Relaxed structures from a DFT study of interstitial H in a stack of amorphous Al2O3 between W(110) electrodes with 6.2 more O per nm²

They can include metastable forms and reference structures, such as a clean host or a free molecule. Learned potentials proposed many of the starting structures, and made any amorphous part.

A periodic cell (Al66HO113W80), relaxed in r2SCAN:
260
Lattice="10.3903 0 0 -0.9665 10.9352 0 0.2203 -0.4904 27.9733" pbc="T T T"
W 0.546 2.861 0.044
W 0.177 5.73 0.003
W 5.215 6.96 0.037
W 5.052 9.608 0.01
W 3.165 2.231 0.124
W 5.676 4.167 0.083
W 2.675 7.648 0.074
W 9.657 1.901 2.112
W 8.967 10.06 2.128
W 4.623 0.482 2.203
W 1.984 1.173 2.221
W 7.049 2.532 2.212
W 4.358 3.236 2.238
W 1.701 3.944 2.182
W 9.433 4.628 2.168
W 6.787 5.266 2.19
W 1.464 6.666 2.197
W 9.219 7.342 2.173
W 6.553 8.003 2.151
W 1.234 9.389 2.174
W 6.291 10.72 2.153
W 4.124 5.959 2.256
W 3.888 8.692 2.259
H 10.045 1.451 3.842
W 8.217 3.59 4.447
W 0.251 5.636 4.435
W 7.992 6.307 4.423
W 0.009 8.363 4.429
W 7.747 9.037 4.406
W 5.087 9.717 4.442
W 0.775 0.109 4.455
W 8.431 0.814 4.455
W 5.805 1.519 4.461
W 3.16 2.192 4.463
W 0.53 2.943 4.467
W 5.588 4.25 4.472
W 2.922 4.942 4.463
W 5.342 6.974 4.462
W 2.665 7.68 4.468
W 2.431 10.404 4.481
W 9.207 7.344 6.635
W 6.529 8.011 6.639
W 6.296 10.77 6.647
W 4.618 0.502 6.745
W 9.683 1.886 6.71
W 7.054 2.559 6.696
W 4.362 3.224 6.707
W 1.685 3.92 6.685
W 9.443 4.621 6.702
W 4.119 5.972 6.714
W 1.465 6.644 6.675
W 3.86 8.703 6.716
W 1.242 9.407 6.732
W 8.959 10.1 6.685
W 1.96 1.173 6.765
W 6.792 5.275 6.751
W -0.063 8.326 8.778
W 7.798 9.1 8.758
W 5.262 9.738 8.796
W 8.457 0.982 8.904
W 5.745 1.547 8.921
W 3.151 2.22 8.858
W 5.608 4.161 8.892
W 2.836 4.883 8.858
W 0.142 5.721 8.911
W 7.982 6.445 8.895
W 5.329 7.109 8.908
W 2.572 7.679 8.946
W 0.49 2.865 9.013
W 8.224 3.679 9.007
W 0.739 0.215 9.052
W 2.393 10.299 9.131
O 4.444 5.249 10.149
O 1.8 6.035 10.182
O 9.286 9.477 10.219
O 6.783 0.443 10.255
O 2.143 3.46 10.295
O 4.206 1.171 10.448
O 10.083 4.209 10.363
O 6.753 6.636 10.437
O 10.02 1.371 10.451
O 2.008 -0.171 10.597
O 7.045 3.854 10.574
O 2.684 8.887 10.86
Al 4.398 8.381 10.998
Al 1.091 4.357 11.639
Al 6.922 -0.026 11.925
Al 4.283 5.334 11.88
Al 1.245 9.578 11.935
Al 8.79 9.616 11.93
O 8.622 -0.034 12.204
Al 4.065 1.083 12.238
Al 6.866 6.88 12.224
O 4.933 6.963 12.19
O 8.27 8.004 12.216
O 5.315 9.309 12.223
Al 9.778 1.536 12.318
Al 7.236 3.955 12.415
O 0.795 2.753 12.515
O 5.381 4.195 12.534
O 0.737 7.942 12.476
O 2.718 5.258 12.622
O 7.991 5.563 12.645
O 8.325 2.54 12.715
O 0.338 5.549 12.73
Al 9.472 6.756 12.792
O 5.75 0.868 12.928
O -0.275 10.308 12.863
O 2.423 10.511 12.957
O 3.497 2.512 13.157
Al 1.783 6.692 13.192
Al 5.005 8.231 13.671
O 3.231 8.032 13.833
Al 1.847 2.525 13.883
Al 4.925 3.394 14.094
O 6.451 7.262 14.089
O 9.864 1.164 14.193
O 6.779 3.644 14.299
Al 8.378 2.116 14.499
O 9.311 7.326 14.522
Al 2.493 9.514 14.468
Al 0.697 -0.125 14.723
Al 5.75 0.352 14.678
O 5.372 9.578 14.833
O 2.032 1.088 14.883
O 1.556 6.517 15.038
O 0.884 9.239 15.041
O 4.854 1.916 15.219
O 1.465 3.671 15.216
O 4.114 4.506 15.319
Al 7.729 7.332 15.294
O 7.171 1.155 15.442
O 8.952 3.464 15.524
Al 2.432 5.091 15.563
Al 0.289 7.675 15.589
O 3.298 10.574 15.629
Al 7.5 4.414 15.72
Al 3.339 1.108 16.082
Al 0.067 3.552 16.401
O 7.92 5.962 16.365
O 7.372 8.668 16.411
O -0.777 10.529 16.433
Al 5.677 9.136 16.541
Al 6.123 2.037 16.701
O 6.278 3.778 16.762
Al 4.617 4.27 17.133
O 4.492 8.015 17.128
O 0.199 5.108 17.238
O 9.801 7.778 17.156
O 2.843 5.224 17.309
Al 8.774 9.273 17.348
O 0.114 2.281 17.479
O 4.366 2.318 17.496
O 2.408 0.721 17.568
Al 0.507 0.693 17.933
O 5.372 10.216 17.928
Al 9.107 6.114 17.953
O 7.118 1.714 18.086
Al 3.781 6.748 18.128
O 5.193 5.613 18.197
O 2.422 8.267 18.382
O 8.256 10.531 18.457
Al 1.46 5.252 18.623
Al 3.888 9.346 18.6
O 8.211 4.567 18.674
Al 3.533 1.326 18.761
Al 7.647 0.234 18.928
O 7.839 6.949 19.099
Al 7.707 2.961 19.224
Al 6.638 5.394 19.264
O 0.22 6.424 19.296
Al 1.004 8.063 19.438
O 4.183 -0.115 19.605
O 2.91 6.058 19.572
O -0.045 9.384 19.621
O 0.962 1.087 19.747
O 6.088 3.61 19.745
O 0.916 4.077 19.827
O 4.565 8.26 19.907
O 3.322 2.579 19.958
O 8.471 1.642 20.077
Al 1.574 2.584 20.408
O 6.181 10.527 20.598
Al 0.884 -0.324 20.834
Al 3.351 7.215 20.813
Al -0.183 5.223 20.866
Al 7.867 7.15 20.882
Al 4.838 3.185 20.958
O 6.482 6.001 20.993
O 1.784 7.995 21.084
Al 5.508 9.017 21.282
Al 4.02 0.062 21.438
O 9.009 4.096 21.419
Al 8.327 0.646 21.49
O 9.461 6.81 21.535
O 3.937 4.543 21.787
O 9.81 -0.29 21.864
O 2.271 0.174 21.919
O 4.84 1.602 21.865
O 7.172 8.472 21.871
O 1.146 5.564 22.035
O 4.006 9.649 22.128
O 1.66 2.763 22.172
O 6.17 3.746 22.338
O 4.391 7.155 22.25
Al 5.4 5.536 22.384
Al 0.719 7.32 22.382
Al 2.326 4.385 22.515
Al 7.921 3.491 22.555
O 7.603 1.716 22.685
Al 8.483 9.151 23.114
O -0.104 8.675 23.199
Al 5.892 2.03 23.28
Al 1.526 1.332 23.393
Al 3.632 8.424 23.505
O 2.169 7.252 23.723
O 5.918 5.846 24.066
O 5.705 0.498 24.249
O 0.015 2.151 24.203
O 7.579 10.426 24.151
O 3.087 1.646 24.27
O 8.04 3.818 24.307
O 2.572 4.539 24.251
O 0.944 -0.07 24.45
O 8.142 7.793 24.351
O 5.292 8.645 24.363
O 2.547 9.667 24.393
O 5.284 3.135 24.632
O -0.101 5.344 24.662
Al 0.791 9.257 24.748
Al 5.944 10.276 24.826
Al 4.069 0.31 24.908
Al 9.717 3.63 24.925
Al 1.584 6.034 24.926
Al 6.507 7.32 24.909
Al 3.545 3.242 24.988
Al 9.759 0.574 25.09
Al 6.501 4.476 25.213
Al 9.214 6.709 25.377
O 0.413 7.598 25.57
O 7.659 5.843 25.865
O 8.663 1.573 26.172
O 5.136 4.887 26.542
O 8.775 10.192 26.541
O 6.865 -0.352 26.599
O 2.775 3.021 26.553
O 2.178 5.752 26.602
O 6.334 7.924 26.637
O 1.044 9.685 26.624
O 4.262 0.501 26.651
O 10.183 3.603 26.67
W 0.238 7.863 27.75
W 8.346 2.935 27.828
W 8.63 0.353 27.858
W 3.212 4.475 27.938
W 8.212 5.777 27.902
W 8.109 8.433 27.92
W 0.88 -0.23 27.961
W 5.944 1.011 27.955
W 2.65 9.773 27.959

A periodic cell (Al66HO113W80), relaxed in r2SCAN:
260
Lattice="10.3903 0 0 -0.9665 10.9352 0 0.2203 -0.4904 27.9733" pbc="T T T"
W 0.54 2.857 0.049
W 0.175 5.731 0.002
W 5.219 6.961 0.038
W 5.053 9.609 0.009
W 3.175 2.24 0.113
W 5.677 4.171 0.084
W 2.675 7.651 0.071
W 8.969 10.067 2.133
W 4.63 0.482 2.202
W 1.989 1.157 2.169
W 9.663 1.885 2.174
W 7.056 2.531 2.212
W 4.361 3.236 2.233
W 1.704 3.952 2.175
W 9.432 4.623 2.162
W 6.788 5.264 2.194
W 1.464 6.666 2.196
W 9.218 7.343 2.171
W 6.557 8.005 2.151
W 1.235 9.386 2.177
W 6.294 10.721 2.156
W 4.127 5.963 2.255
W 3.889 8.691 2.255
H 1.595 1.611 3.899
W 8.488 0.835 4.435
W 8.222 3.587 4.448
W 0.251 5.636 4.432
W 7.994 6.308 4.421
W 0.008 8.363 4.428
W 7.745 9.039 4.406
W 5.093 9.72 4.441
W 0.711 0.101 4.451
W 5.827 1.521 4.46
W 3.218 2.211 4.483
W 0.463 2.942 4.465
W 5.595 4.254 4.472
W 2.92 4.942 4.462
W 5.343 6.975 4.462
W 2.666 7.68 4.468
W 2.435 10.399 4.48
W 9.208 7.343 6.635
W 6.532 8.012 6.639
W 6.304 10.771 6.638
W 4.625 0.501 6.747
W 9.683 1.883 6.704
W 7.061 2.557 6.695
W 4.371 3.227 6.714
W 1.687 3.918 6.68
W 9.443 4.622 6.701
W 4.122 5.973 6.713
W 1.466 6.644 6.673
W 3.861 8.704 6.714
W 1.242 9.408 6.732
W 8.96 10.098 6.688
W 1.962 1.173 6.774
W 6.794 5.276 6.751
W -0.06 8.326 8.778
W 7.801 9.101 8.762
W 5.265 9.739 8.792
W 8.458 0.977 8.902
W 5.748 1.548 8.921
W 3.154 2.218 8.86
W 5.616 4.159 8.895
W 2.835 4.883 8.854
W 0.147 5.721 8.91
W 7.986 6.445 8.896
W 5.333 7.111 8.904
W 2.574 7.681 8.944
W 0.492 2.868 9.012
W 8.234 3.684 9.008
W 0.741 0.216 9.055
W 2.397 10.301 9.131
O 4.447 5.249 10.146
O 1.804 6.035 10.181
O 9.289 9.477 10.221
O 6.791 0.447 10.254
O 2.145 3.46 10.294
O 4.209 1.167 10.448
O 10.02 1.373 10.45
O -0.303 4.212 10.364
O 6.755 6.636 10.436
O 2.01 -0.17 10.599
O 7.049 3.852 10.575
O 2.686 8.887 10.86
Al 4.401 8.383 10.995
Al 1.095 4.357 11.64
Al 6.924 -0.025 11.925
Al 4.282 5.334 11.876
Al 1.247 9.578 11.934
Al 8.792 9.615 11.932
O 8.624 -0.034 12.205
Al 4.065 1.081 12.238
Al 6.865 6.879 12.222
O 4.932 6.964 12.188
O 8.269 8.004 12.218
O 5.316 9.31 12.222
Al 9.778 1.537 12.317
Al 7.236 3.954 12.414
O 0.795 2.752 12.515
O 5.381 4.196 12.534
O 0.738 7.942 12.477
O 2.718 5.256 12.622
O 7.991 5.562 12.646
O 8.326 2.539 12.716
O 0.339 5.549 12.731
Al 9.472 6.754 12.792
O 5.751 0.867 12.928
O -0.274 10.307 12.866
O 2.424 10.51 12.959
O 3.497 2.51 13.157
Al 1.784 6.692 13.192
Al 5.004 8.23 13.669
O 3.23 8.03 13.834
Al 1.847 2.524 13.883
Al 4.924 3.393 14.093
O 6.45 7.26 14.089
O 9.865 1.165 14.194
O 6.778 3.643 14.299
Al 8.378 2.115 14.5
O 9.31 7.325 14.523
Al 2.493 9.512 14.469
Al 0.698 -0.126 14.723
Al 5.75 0.351 14.677
O 5.371 9.576 14.832
O 2.032 1.088 14.884
O 1.555 6.516 15.039
O 0.884 9.238 15.044
O 4.854 1.914 15.219
O 1.464 3.67 15.216
O 4.113 4.504 15.319
Al 7.727 7.331 15.293
O 7.17 1.154 15.442
O 8.95 3.462 15.527
Al 2.432 5.091 15.563
Al 0.289 7.674 15.59
O 3.298 10.573 15.63
Al 7.499 4.413 15.72
Al 3.338 1.106 16.083
Al 0.066 3.551 16.4
O 7.919 5.961 16.365
O 7.37 8.667 16.411
O -0.779 10.529 16.432
Al 5.675 9.134 16.541
Al 6.121 2.036 16.7
O 6.276 3.776 16.764
Al 4.615 4.268 17.133
O 4.491 8.012 17.127
O 0.197 5.107 17.238
O 9.799 7.777 17.157
O 2.842 5.222 17.309
Al 8.772 9.272 17.347
O 0.119 2.28 17.478
O 4.363 2.317 17.496
O 2.408 0.716 17.569
Al 0.507 0.691 17.933
O 5.37 10.215 17.927
Al 9.106 6.113 17.954
O 7.115 1.712 18.086
Al 3.779 6.746 18.128
O 5.192 5.612 18.198
O 2.42 8.267 18.382
O 8.254 10.53 18.457
Al 1.459 5.251 18.623
Al 3.886 9.346 18.602
O 8.21 4.565 18.676
Al 3.531 1.325 18.762
Al 7.645 0.233 18.928
O 7.837 6.948 19.098
Al 7.704 2.959 19.224
Al 6.637 5.393 19.265
O 0.218 6.423 19.295
Al 1.002 8.063 19.437
O 4.182 -0.115 19.606
O 2.908 6.058 19.572
O -0.047 9.383 19.621
O 0.961 1.086 19.746
O 6.085 3.608 19.746
O 0.914 4.076 19.827
O 4.564 8.259 19.907
O 3.32 2.578 19.958
O 8.471 1.643 20.076
Al 1.572 2.583 20.408
O 6.178 10.527 20.598
Al 0.883 -0.325 20.835
Al 3.349 7.214 20.813
Al -0.185 5.223 20.866
Al 7.865 7.15 20.883
Al 4.836 3.184 20.959
O 6.481 6.001 20.993
O 1.782 7.995 21.084
Al 5.507 9.017 21.282
Al 4.018 0.062 21.439
O 9.009 4.096 21.422
Al 8.325 0.647 21.49
O 9.46 6.81 21.534
O 3.934 4.543 21.786
O 9.808 -0.289 21.864
O 2.269 0.174 21.919
O 4.838 1.602 21.866
O 7.17 8.473 21.87
O 1.144 5.564 22.034
O 4.005 9.649 22.128
O 1.658 2.762 22.172
O 6.168 3.747 22.338
O 4.388 7.154 22.25
Al 5.397 5.536 22.385
Al 0.717 7.32 22.382
Al 2.324 4.385 22.514
Al 7.92 3.491 22.557
O 7.601 1.716 22.684
Al 8.481 9.152 23.114
O -0.106 8.677 23.196
Al 5.89 2.03 23.281
Al 1.522 1.332 23.395
Al 3.631 8.424 23.505
O 2.167 7.251 23.722
O 5.915 5.846 24.065
O 7.577 10.428 24.15
O 5.704 0.498 24.249
O 0.011 2.151 24.203
O 2.571 4.54 24.249
O 3.084 1.645 24.271
O 8.036 3.817 24.309
O 8.14 7.794 24.349
O 5.289 8.646 24.363
O 2.544 9.667 24.39
O 0.94 -0.07 24.451
O 5.279 3.136 24.632
O -0.103 5.342 24.663
Al 0.789 9.257 24.748
Al 5.943 10.276 24.829
Al 4.067 0.309 24.906
Al 9.713 3.628 24.929
Al 1.583 6.032 24.924
Al 6.505 7.32 24.909
Al 3.539 3.242 24.989
Al 9.755 0.574 25.093
Al 6.497 4.478 25.213
Al 9.212 6.708 25.375
O 0.41 7.599 25.567
O 7.656 5.845 25.862
O 8.666 1.578 26.176
O 5.134 4.888 26.542
O 8.765 10.191 26.541
O 6.873 -0.348 26.601
O 4.263 0.498 26.648
O 2.762 3.026 26.551
O 2.177 5.753 26.6
O 6.335 7.927 26.636
O 1.042 9.686 26.623
O 10.19 3.602 26.672
W 0.239 7.862 27.748
W 8.354 2.939 27.837
W 8.635 0.359 27.867
W 3.213 4.479 27.936
W 8.211 5.779 27.899
W 8.109 8.437 27.92
W 0.875 -0.23 27.957
W 5.949 1.013 27.955
W 2.655 9.773 27.958
